Relaxed crystal structures

Ag8GaAl7O16 (P1), relaxed in r2SCANh:
{"group": "P1", "cell": {"a": 7.646, "b": 8.834, "c": 8.826, "alpha": 75.47, "beta": 115.44, "gamma": 64.27}, "sites": [["Ag", "1a", 0.9469, 0.0938, 0.038], ["Ag", "1a", 0.0564, 0.1532, 0.7179], ["Ag", "1a", 0.55, 0.79, 0.8416], ["Ag", "1a", 0.4486, 0.4569, 0.9084], ["Ag", "1a", 0.9444, 0.5938, 0.5408], ["Ag", "1a", 0.0594, 0.6585, 0.2169], ["Ag", "1a", 0.551, 0.2865, 0.3451], ["Ag", "1a", 0.4534, 0.9568, 0.4121], ["Ga", "1a", 0.9397, 0.3432, 0.2836], ["Al", "1a", 0.0644, 0.9037, 0.4718], ["Al", "1a", 0.5639, 0.5303, 0.5957], ["Al", "1a", 0.4359, 0.7195, 0.1574], ["Al", "1a", 0.939, 0.8438, 0.782], ["Al", "1a", 0.0641, 0.4082, 0.9685], ["Al", "1a", 0.565, 0.0285, 0.0969], ["Al", "1a", 0.4434, 0.216, 0.6622], ["O", "1a", 0.969, 0.4689, 0.1074], ["O", "1a", 0.0405, 0.0983, 0.3242], ["O", "1a", 0.5292, 0.6766, 0.3929], ["O", "1a", 0.4737, 0.8852, 0.0463], ["O", "1a", 0.8753, 0.3704, 0.8084], ["O", "1a", 0.131, 0.3153, 0.5201], ["O", "1a", 0.6269, 0.9914, 0.6842], ["O", "1a", 0.3755, 0.6896, 0.6353], ["O", "1a", 0.9693, 0.9596, 0.6119], ["O", "1a", 0.0345, 0.6082, 0.8236], ["O", "1a", 0.539, 0.1714, 0.8984], ["O", "1a", 0.4742, 0.3856, 0.5474], ["O", "1a", 0.8752, 0.8662, 0.3118], ["O", "1a", 0.1238, 0.8197, 0.0068], ["O", "1a", 0.6142, 0.4927, 0.1803], ["O", "1a", 0.3739, 0.1918, 0.1323]]}

Ag8Al7O12(AsO4) (P1), relaxed in r2SCANh:
{"group": "P1", "cell": {"a": 7.707, "b": 9.119, "c": 8.779, "alpha": 73.28, "beta": 113.57, "gamma": 62.21}, "sites": [["Ag", "1a", 0.9469, 0.0938, 0.038], ["Ag", "1a", 0.0691, 0.1543, 0.7071], ["Ag", "1a", 0.5615, 0.7839, 0.8535], ["Ag", "1a", 0.4682, 0.4481, 0.9394], ["Ag", "1a", 0.9663, 0.5876, 0.5851], ["Ag", "1a", 0.0844, 0.6475, 0.2287], ["Ag", "1a", 0.5538, 0.2876, 0.3478], ["Ag", "1a", 0.4529, 0.9516, 0.4477], ["As", "1a", 0.9832, 0.3031, 0.3502], ["Al", "1a", 0.0562, 0.8971, 0.475], ["Al", "1a", 0.5878, 0.5272, 0.6147], ["Al", "1a", 0.4476, 0.7269, 0.1719], ["Al", "1a", 0.9441, 0.8408, 0.8022], ["Al", "1a", 0.0778, 0.3896, 1.0008], ["Al", "1a", 0.5667, 0.0266, 0.1089], ["Al", "1a", 0.4503, 0.2387, 0.6658], ["O", "1a", 0.9645, 0.4221, 0.1383], ["O", "1a", -0.033, 0.1222, 0.2898], ["O", "1a", 0.5342, 0.6906, 0.4034], ["O", "1a", 0.4626, 0.9017, 0.045], ["O", "1a", 0.9083, 0.363, 0.8253], ["O", "1a", 0.1186, 0.4166, 0.4609], ["O", "1a", 0.6246, 1.0025, 0.7007], ["O", "1a", 0.3851, 0.6863, 0.6472], ["O", "1a", 0.9735, 0.9456, 0.624], ["O", "1a", 0.0386, 0.6018, 0.8672], ["O", "1a", 0.5127, 0.1906, 0.8968], ["O", "1a", 0.5482, 0.3611, 0.5862], ["O", "1a", 0.8852, 0.852, 0.3259], ["O", "1a", 0.1416, 0.8102, 0.0256], ["O", "1a", 0.6499, 0.4931, 0.2087], ["O", "1a", 0.3979, 0.1721, 0.171]]}

KAg7Al8O16 (P1), relaxed in r2SCANh:
{"group": "P1", "cell": {"a": 7.625, "b": 8.863, "c": 8.853, "alpha": 74.85, "beta": 114.93, "gamma": 64.38}, "sites": [["K", "1a", 0.9588, 0.0855, 0.0456], ["Ag", "1a", 0.0564, 0.1611, 0.7019], ["Ag", "1a", 0.5514, 0.7884, 0.8399], ["Ag", "1a", 0.4407, 0.4691, 0.9147], ["Ag", "1a", 0.9343, 0.608, 0.5261], ["Ag", "1a", 0.0633, 0.6477, 0.2151], ["Ag", "1a", 0.5479, 0.2858, 0.338], ["Ag", "1a", 0.4686, 0.9587, 0.429], ["Al", "1a", 0.9487, 0.343, 0.2856], ["Al", "1a", 0.0668, 0.9084, 0.4726], ["Al", "1a", 0.5612, 0.5387, 0.5867], ["Al", "1a", 0.4464, 0.7141, 0.1571], ["Al", "1a", 0.9424, 0.8423, 0.7833], ["Al", "1a", 0.0579, 0.4122, 0.9582], ["Al", "1a", 0.5588, 0.0365, 0.0894], ["Al", "1a", 0.438, 0.227, 0.6572], ["O", "1a", 0.9618, 0.4592, 0.1006], ["O", "1a", 0.0622, 0.1011, 0.3501], ["O", "1a", 0.5115, 0.6966, 0.3791], ["O", "1a", 0.4742, 0.8884, 0.0422], ["O", "1a", 0.8749, 0.38, 0.7893], ["O", "1a", 0.1251, 0.3345, 0.4994], ["O", "1a", 0.6352, 0.9942, 0.6977], ["O", "1a", 0.3747, 0.6878, 0.6345], ["O", "1a", 0.9652, 0.9633, 0.6092], ["O", "1a", 0.0256, 0.6136, 0.8124], ["O", "1a", 0.5142, 0.1934, 0.8854], ["O", "1a", 0.4812, 0.3878, 0.5437], ["O", "1a", 0.874, 0.8842, 0.2963], ["O", "1a", 0.1451, 0.7942, 0.0125], ["O", "1a", 0.6399, 0.4845, 0.1939], ["O", "1a", 0.3667, 0.1919, 0.1294]]}

Ag8ScAl7O16 (P1), relaxed in r2SCAN:
{"group": "P1", "cell": {"a": 7.718, "b": 8.859, "c": 8.878, "alpha": 76.13, "beta": 115.56, "gamma": 63.93}, "sites": [["Ag", "1a", 0.9469, 0.0938, 0.038], ["Ag", "1a", 0.0713, 0.127, 0.7197], ["Ag", "1a", 0.5549, 0.7716, 0.8453], ["Ag", "1a", 0.4603, 0.4305, 0.9152], ["Ag", "1a", 0.9378, 0.5785, 0.5392], ["Ag", "1a", 0.0717, 0.6368, 0.2198], ["Ag", "1a", 0.5546, 0.2669, 0.3517], ["Ag", "1a", 0.4564, 0.9408, 0.4114], ["Sc", "1a", 0.9397, 0.3278, 0.2845], ["Al", "1a", 0.0765, 0.8728, 0.4805], ["Al", "1a", 0.5731, 0.509, 0.6011], ["Al", "1a", 0.4242, 0.7092, 0.1558], ["Al", "1a", 0.942, 0.8277, 0.7824], ["Al", "1a", 0.0758, 0.3923, 0.9656], ["Al", "1a", 0.5778, 0.0026, 0.1051], ["Al", "1a", 0.4594, 0.1915, 0.6753], ["O", "1a", 0.9766, 0.4581, 0.1], ["O", "1a", 0.0577, 0.0619, 0.3353], ["O", "1a", 0.5216, 0.6618, 0.3927], ["O", "1a", 0.4799, 0.8629, 0.0537], ["O", "1a", 0.8865, 0.3545, 0.8056], ["O", "1a", 0.1487, 0.2941, 0.5387], ["O", "1a", 0.6308, 0.9706, 0.6848], ["O", "1a", 0.3875, 0.6616, 0.6474], ["O", "1a", 0.9738, 0.9399, 0.6134], ["O", "1a", 0.0482, 0.5902, 0.8242], ["O", "1a", 0.5637, 0.1385, 0.9138], ["O", "1a", 0.4905, 0.3589, 0.5602], ["O", "1a", 0.8859, 0.8369, 0.32], ["O", "1a", 0.1116, 0.8175, 0.0015], ["O", "1a", 0.5929, 0.4822, 0.1761], ["O", "1a", 0.3829, 0.1733, 0.1335]]}

LiAg7Al8O16 (P1), relaxed in r2SCANh:
{"group": "P1", "cell": {"a": 7.597, "b": 8.717, "c": 8.728, "alpha": 75, "beta": 115.8, "gamma": 65.24}, "sites": [["Li", "1a", 0.894, 0.1261, 0.0215], ["Ag", "1a", 0.0412, 0.1673, 0.7162], ["Ag", "1a", 0.5578, 0.7848, 0.8423], ["Ag", "1a", 0.4255, 0.4746, 0.8985], ["Ag", "1a", 0.9593, 0.578, 0.5397], ["Ag", "1a", 0.048, 0.6664, 0.2039], ["Ag", "1a", 0.5531, 0.2871, 0.3393], ["Ag", "1a", 0.4471, 0.9621, 0.4072], ["Al", "1a", 0.9389, 0.3393, 0.2791], ["Al", "1a", 0.0597, 0.9117, 0.4594], ["Al", "1a", 0.5624, 0.5304, 0.5941], ["Al", "1a", 0.4381, 0.7221, 0.1542], ["Al", "1a", 0.9414, 0.8455, 0.7797], ["Al", "1a", 0.0586, 0.4048, 0.9677], ["Al", "1a", 0.5662, 0.0335, 0.0883], ["Al", "1a", 0.4437, 0.2155, 0.6564], ["O", "1a", 0.9782, 0.4587, 0.1163], ["O", "1a", 0.0131, 0.1144, 0.2897], ["O", "1a", 0.5453, 0.6735, 0.3974], ["O", "1a", 0.4673, 0.8938, 0.032], ["O", "1a", 0.8648, 0.3535, 0.8272], ["O", "1a", 0.1378, 0.2964, 0.5169], ["O", "1a", 0.6301, 0.9925, 0.6796], ["O", "1a", 0.3709, 0.6985, 0.6246], ["O", "1a", 0.9732, 0.9618, 0.6069], ["O", "1a", 0.0218, 0.611, 0.8155], ["O", "1a", 0.5658, 0.1722, 0.9002], ["O", "1a", 0.4586, 0.3955, 0.5299], ["O", "1a", 0.8735, 0.8638, 0.3089], ["O", "1a", 0.1227, 0.8279, 0.0054], ["O", "1a", 0.6284, 0.4938, 0.183], ["O", "1a", 0.3707, 0.196, 0.1201]]}

Ag8Al7BO16 (P1), relaxed in r2SCANh:
{"group": "P1", "cell": {"a": 7.518, "b": 8.724, "c": 8.721, "alpha": 74.83, "beta": 115.56, "gamma": 64.67}, "sites": [["Ag", "1a", 0.9469, 0.0938, 0.038], ["Ag", "1a", 0.0386, 0.1922, 0.6923], ["Ag", "1a", 0.5506, 0.8043, 0.8359], ["Ag", "1a", 0.4537, 0.4817, 0.909], ["Ag", "1a", 0.9551, 0.6169, 0.5334], ["Ag", "1a", 0.0236, 0.6815, 0.1938], ["Ag", "1a", 0.5491, 0.3149, 0.3276], ["Ag", "1a", 0.439, 0.9779, 0.4045], ["B", "1a", 0.9354, 0.3628, 0.2723], ["Al", "1a", 0.0487, 0.9499, 0.4508], ["Al", "1a", 0.5535, 0.5527, 0.5819], ["Al", "1a", 0.461, 0.7233, 0.1568], ["Al", "1a", 0.9376, 0.8586, 0.779], ["Al", "1a", 0.0476, 0.4206, 0.9721], ["Al", "1a", 0.5428, 0.0656, 0.0739], ["Al", "1a", 0.4081, 0.2502, 0.6273], ["O", "1a", 0.9603, 0.4609, 0.1241], ["O", "1a", 0.0125, 0.162, 0.3085], ["O", "1a", 0.5551, 0.6842, 0.3936], ["O", "1a", 0.4682, 0.9098, 0.0308], ["O", "1a", 0.8626, 0.3776, 0.8108], ["O", "1a", 0.0937, 0.3416, 0.4658], ["O", "1a", 0.6229, 1.0145, 0.6815], ["O", "1a", 0.3617, 0.7282, 0.6092], ["O", "1a", 0.9641, 0.9789, 0.6043], ["O", "1a", 0.0137, 0.6248, 0.8194], ["O", "1a", 0.4766, 0.2291, 0.8549], ["O", "1a", 0.4439, 0.4218, 0.5159], ["O", "1a", 0.8634, 0.913, 0.2808], ["O", "1a", 0.1465, 0.8148, 0.0131], ["O", "1a", 0.6643, 0.4947, 0.1866], ["O", "1a", 0.366, 0.2098, 0.131]]}

NaAg7Al8O16 (P1), relaxed in r2SCANh:
{"group": "P1", "cell": {"a": 7.618, "b": 8.791, "c": 8.784, "alpha": 75.18, "beta": 115.36, "gamma": 64.5}, "sites": [["Na", "1a", 0.9331, 0.0915, 0.0348], ["Ag", "1a", 0.051, 0.1615, 0.7093], ["Ag", "1a", 0.5515, 0.7894, 0.8403], ["Ag", "1a", 0.4342, 0.4707, 0.9048], ["Ag", "1a", 0.944, 0.5979, 0.533], ["Ag", "1a", 0.0562, 0.6549, 0.2095], ["Ag", "1a", 0.5504, 0.2883, 0.3393], ["Ag", "1a", 0.4559, 0.9602, 0.4171], ["Al", "1a", 0.9396, 0.343, 0.2806], ["Al", "1a", 0.0631, 0.9105, 0.4654], ["Al", "1a", 0.5638, 0.5325, 0.5929], ["Al", "1a", 0.439, 0.7204, 0.1552], ["Al", "1a", 0.9401, 0.8453, 0.7817], ["Al", "1a", 0.059, 0.4076, 0.9654], ["Al", "1a", 0.5625, 0.0349, 0.0897], ["Al", "1a", 0.4368, 0.2227, 0.6552], ["O", "1a", 0.9676, 0.4613, 0.1087], ["O", "1a", 0.0346, 0.1089, 0.3164], ["O", "1a", 0.5304, 0.6823, 0.3905], ["O", "1a", 0.4711, 0.8908, 0.0395], ["O", "1a", 0.8728, 0.3631, 0.8118], ["O", "1a", 0.1265, 0.3176, 0.5072], ["O", "1a", 0.6292, 0.9945, 0.6865], ["O", "1a", 0.3739, 0.6939, 0.6307], ["O", "1a", 0.968, 0.9612, 0.6077], ["O", "1a", 0.0256, 0.6114, 0.8182], ["O", "1a", 0.5369, 0.1827, 0.8918], ["O", "1a", 0.4683, 0.392, 0.5378], ["O", "1a", 0.8763, 0.8732, 0.3009], ["O", "1a", 0.1261, 0.8217, 0.0064], ["O", "1a", 0.6282, 0.4919, 0.185], ["O", "1a", 0.3713, 0.1934, 0.1284]]}

Ag8Al7SbO16 (P1), relaxed in r2SCANh:
{"group": "P1", "cell": {"a": 7.904, "b": 8.729, "c": 9.108, "alpha": 73.74, "beta": 118.98, "gamma": 67.53}, "sites": [["Ag", "1a", 0.9469, 0.0938, 0.038], ["Ag", "1a", 0.0189, 0.1955, 0.6973], ["Ag", "1a", 0.5918, 0.7835, 0.8549], ["Ag", "1a", 0.4121, 0.4736, 0.8839], ["Ag", "1a", 0.9361, 0.5892, 0.5385], ["Ag", "1a", 0.0357, 0.686, 0.1959], ["Ag", "1a", 0.5394, 0.2897, 0.3418], ["Ag", "1a", 0.4077, 0.9993, 0.3712], ["Sb", "1a", 0.8836, 0.4146, 0.2183], ["Al", "1a", 0.0407, 0.9261, 0.4628], ["Al", "1a", 0.5376, 0.564, 0.5888], ["Al", "1a", 0.4194, 0.7402, 0.1595], ["Al", "1a", 0.9231, 0.8636, 0.7663], ["Al", "1a", 0.0842, 0.4036, 0.9626], ["Al", "1a", 0.5659, 0.0331, 0.0762], ["Al", "1a", 0.4367, 0.2316, 0.6397], ["O", "1a", 1.1441, 0.3476, 0.1933], ["O", "1a", -0.0359, 0.1508, 0.2877], ["O", "1a", 0.5018, 0.7197, 0.3862], ["O", "1a", 0.446, 0.904, 0.0264], ["O", "1a", 0.8545, 0.3889, 0.8084], ["O", "1a", 0.1255, 0.3235, 0.5012], ["O", "1a", 0.617, 1.0114, 0.6648], ["O", "1a", 0.3574, 0.7193, 0.6247], ["O", "1a", 0.9668, 0.9711, 0.6068], ["O", "1a", 0.0002, 0.634, 0.8016], ["O", "1a", 0.5626, 0.159, 0.8867], ["O", "1a", 0.4368, 0.428, 0.5245], ["O", "1a", 0.871, 0.8652, 0.3135], ["O", "1a", 0.1141, 0.829, 0.0007], ["O", "1a", 0.627, 0.4922, 0.2428], ["O", "1a", 0.3802, 0.228, 0.0685]]}

Ag8InAl7O16 (P1), relaxed in r2SCANh:
{"group": "P1", "cell": {"a": 7.7, "b": 8.877, "c": 8.872, "alpha": 75.7, "beta": 115.07, "gamma": 63.98}, "sites": [["Ag", "1a", 0.9469, 0.0938, 0.038], ["Ag", "1a", 0.0696, 0.1308, 0.7354], ["Ag", "1a", 0.5467, 0.7791, 0.8433], ["Ag", "1a", 0.4578, 0.435, 0.9176], ["Ag", "1a", 0.9365, 0.5845, 0.5442], ["Ag", "1a", 0.0757, 0.647, 0.2315], ["Ag", "1a", 0.5471, 0.268, 0.3549], ["Ag", "1a", 0.4656, 0.9395, 0.4242], ["In", "1a", 0.9442, 0.3315, 0.2929], ["Al", "1a", 0.0726, 0.8803, 0.4838], ["Al", "1a", 0.5699, 0.5154, 0.6052], ["Al", "1a", 0.4275, 0.7111, 0.1621], ["Al", "1a", 0.9442, 0.8324, 0.7878], ["Al", "1a", 0.0712, 0.4011, 0.9688], ["Al", "1a", 0.5745, 0.0082, 0.1099], ["Al", "1a", 0.4629, 0.1946, 0.6835], ["O", "1a", 0.9724, 0.4767, 0.1], ["O", "1a", 0.0636, 0.0604, 0.3365], ["O", "1a", 0.5217, 0.6658, 0.3972], ["O", "1a", 0.4844, 0.8643, 0.0606], ["O", "1a", 0.8795, 0.3658, 0.8104], ["O", "1a", 0.1546, 0.2949, 0.5553], ["O", "1a", 0.6342, 0.9753, 0.6922], ["O", "1a", 0.381, 0.6675, 0.6491], ["O", "1a", 0.9727, 0.949, 0.6174], ["O", "1a", 0.0475, 0.5968, 0.8276], ["O", "1a", 0.5658, 0.1418, 0.9209], ["O", "1a", 0.4918, 0.363, 0.5663], ["O", "1a", 0.879, 0.8465, 0.326], ["O", "1a", 0.1166, 0.8185, 0.0068], ["O", "1a", 0.588, 0.4847, 0.1806], ["O", "1a", 0.3743, 0.1792, 0.1344]]}
